Hf2V3Rh (R-3m)

Hf2V3Rh was built from Hf2Ti3Rh (R-3m; itself a constructed crystal) by replacing Ti by V.

Structure relaxed by r2SCAN in our DFT code. Relaxed separately: PBEsol (our DFT code).

Computing times, on virtual CPUs of a shared Intel Xeon server
Method | k-points | One run
r2SCAN (our DFT code) | 8×8×8 | 86 s on 1 CPU
PBEsol (our DFT code) | 8×8×8 | 57 s on 1 CPU
LAK (VASP) | 8×8×8 | not given
OFR2 (VASP) | 8×8×8 | not given
HSE06 (our DFT code) | 7×7×7 | 57 s on 6 CPUs
One run is the wall time to compute the 6-atom cell from scratch, at fixed geometry with those k-points, plus any analysis of its bands, orbitals and charges, which differs between methods.

The plasma energy is the unscreened one, from the bands' slopes on the Fermi surface, which was sampled on a fine grid of its own, and not on the k-mesh. It is not the plasmon's energy, which is shifted by transitions between bands. Among metals that have been measured, Drude fits to optical data mostly come within 10% of such values for simple and noble metals. They are up to about 40% lower for transition metals and their compounds, and lower still for strongly correlated ones. The mean over directions is a root mean square. Spin-orbit coupling can matter with Hf: in tests on metals with 5d elements, it lowered the plasma energy by 5% typically and 17% at most. The resistivity is only the part that phonons cause in a perfect, ordered crystal, by the Boltzmann equation with harmonic phonons and no thermal expansion. In tests, half of 74 compounds measured 1.1 to 2 times r2SCAN's value, or 1.2 to 2.1 times PBEsol's, in part from their defects. A quarter measured more, carbides often several times as much, and a few about a third less than was computed. Spin-orbit coupling is left out, and can matter with Hf: in tests with Ta, W, Re, Ir and Pt, leaving it out put the resistivity 4 to 36% low. The mean over directions is the inverse of the mean conductivity, and is near a polycrystal's value.

The crystal is trigonal (R-3m). Its primitive cell in POSCAR format:
Hf2V3Rh
1.0
2.5661 1.4816 4.2379
-2.5661 1.4816 4.2379
0 -2.9631 4.2379
V Rh Hf
3 1 2
Direct
0 0 0.5
0.5 0 0
0 0.5 0
0 0 0
0.3751 0.3751 0.3751
0.6249 0.6249 0.6249

Property | r2SCAN | PBEsol
Formation energy (eV/atom) | −0.377 | −0.355
Volume per atom (Å³) | 16.11 | 15.74
Resistivity from phonons at 300 K (mean over directions), in μΩ cm | 24.3 | 30.4
Drude plasma energy (mean over directions), in eV | 2.95 | 2.99

It has no band gap in r2SCAN, and the states at the Fermi level are mainly V d. It has none in HSE06 either.

At 0 K, r2SCAN finds no imaginary vibration in a supercell of 48 atoms, though the machine-learned potential SevenNet-l3i5 finds a vibration that is very soft or unstable.